Relaxed surfaces of La2Ti2O7 (P21)

Miller indices refer to the conventional cell with roughly a = 7.8 Å, b = 5.5 Å, c = 13.0 Å, beta = 98.6°. A slab's termination, or an adsorbate's site, needn't be the most stable one. Unless it was free, the lattice is the bulk crystal's, which may come from another functional.

A (001) slab (8 La, 28 O and 8 Ti atoms), relaxed in r2SCAN+rVV10:
44
Lattice="5.5404 0 0 0 7.7819 0 0 0 26.9303" pbc="T T F"
O 3.993 0.956 7.949
O 3.993 4.885 7.949
O 1.321 1.067 8.258
O 1.322 4.774 8.258
La 2.748 2.92 8.7
La 2.697 6.811 8.67
Ti 5.337 0.979 9.15
Ti 5.337 4.862 9.15
O 5.366 6.811 9.435
O 4.976 2.92 9.573
O 3.411 0.636 10.564
O 3.411 5.205 10.564
O 0.632 1.068 11.046
O 0.632 4.773 11.046
La 5.032 6.812 11.934
Ti 2.298 0.952 11.972
O 2.538 2.92 12.019
Ti 2.298 4.89 11.972
La 5.092 2.92 12.15
O 1.925 6.811 12.292
O 3.781 0.739 13.257
O 3.781 5.102 13.257
O 1.01 1.211 13.673
O 1.01 4.63 13.673
O 4.696 2.92 14.638
La 2.322 6.811 14.781
O 5.308 6.811 14.912
Ti 5.068 0.998 14.958
La 2.262 2.92 14.996
Ti 5.068 4.842 14.958
O 3.402 0.882 15.884
O 3.402 4.959 15.884
O 0.641 1.314 16.366
O 0.641 4.527 16.366
O 2.206 6.812 17.357
O 2.596 2.92 17.496
Ti 2.566 0.971 17.78
Ti 2.566 4.87 17.78
La 5.518 6.811 18.23
La 5.467 2.921 18.26
O 4.092 0.883 18.672
O 4.092 4.958 18.672
O 1.222 0.994 18.981
O 1.222 4.847 18.981

A (001) slab (16 La, 56 O and 16 Ti atoms), relaxed in r2SCAN+rVV10 with the first 48 atoms held:
88
Lattice="5.5404 0 0 0 7.7819 0 0 0 39.7754" pbc="T T F"
O 3.775 0.761 13.244
O 3.779 5.079 13.221
O 1.005 1.189 13.687
O 1.009 4.652 13.709
O 4.719 2.92 14.667
La 2.321 6.804 14.73
O 5.307 6.809 14.848
La 2.29 2.923 14.938
Ti 5.122 0.989 14.996
Ti 5.115 4.845 15.015
O 3.381 4.983 15.844
O 3.404 0.848 15.859
O 0.69 1.33 16.384
O 0.658 4.508 16.422
O 2.699 2.921 17.434
O 2.095 6.808 17.378
Ti 2.513 0.954 17.619
Ti 2.533 4.874 17.661
La 5.34 2.94 18.479
O 4.031 4.991 18.598
O 3.961 0.858 18.718
La 0.025 6.797 18.808
O 1.291 1.076 19.006
O 1.339 4.768 19.11
O 4.109 3.014 20.665
O 4.061 6.706 20.77
La 2.796 0.985 20.967
O 1.191 6.923 21.057
O 1.261 2.791 21.177
La 2.569 4.842 21.296
Ti 5.303 2.908 22.115
Ti 5.284 6.828 22.156
O 5.469 4.861 22.341
O 4.865 0.974 22.397
O 3.428 3.274 23.353
O 3.46 6.452 23.392
O 0.61 2.799 23.932
O 0.634 6.934 23.916
Ti 2.345 2.937 24.76
La 5.06 4.859 24.838
Ti 2.352 6.792 24.78
O 2.537 0.972 24.927
La 5.091 0.978 25.045
O 1.949 4.862 25.108
O 3.779 3.129 26.066
O 3.775 6.593 26.089
O 1.005 7.021 26.532
O 1.009 2.703 26.555
O 4.011 0.957 7.941
O 4.012 4.886 7.938
O 1.333 1.065 8.265
O 1.332 4.778 8.266
La 2.766 2.922 8.674
La 2.715 6.813 8.655
Ti 5.347 0.98 9.157
Ti 5.346 4.863 9.157
O 5.362 6.812 9.44
O 4.98 2.922 9.574
O 3.409 0.645 10.548
O 3.4 5.197 10.537
O 0.623 1.069 11.055
O 0.616 4.775 11.062
Ti 2.31 4.889 11.95
Ti 2.308 0.953 11.954
O 2.515 2.921 12.027
La 5.037 6.813 11.954
La 5.09 2.922 12.168
O 1.936 6.811 12.273
O 4.706 0.971 27.502
La 2.32 4.86 27.607
O 5.285 4.861 27.748
La 2.267 0.969 27.821
Ti 5.08 2.893 27.826
Ti 5.078 6.829 27.821
O 3.386 3.007 28.713
O 3.394 6.713 28.72
O 0.63 2.585 29.238
O 0.639 7.137 29.228
O 2.21 4.86 30.201
O 2.592 0.97 30.335
Ti 2.575 2.919 30.619
Ti 2.577 6.802 30.618
La 5.485 0.969 31.121
La 5.537 4.86 31.101
O 4.103 3.004 31.509
O 4.103 6.717 31.511
O 1.242 2.896 31.837
O 1.241 6.825 31.835
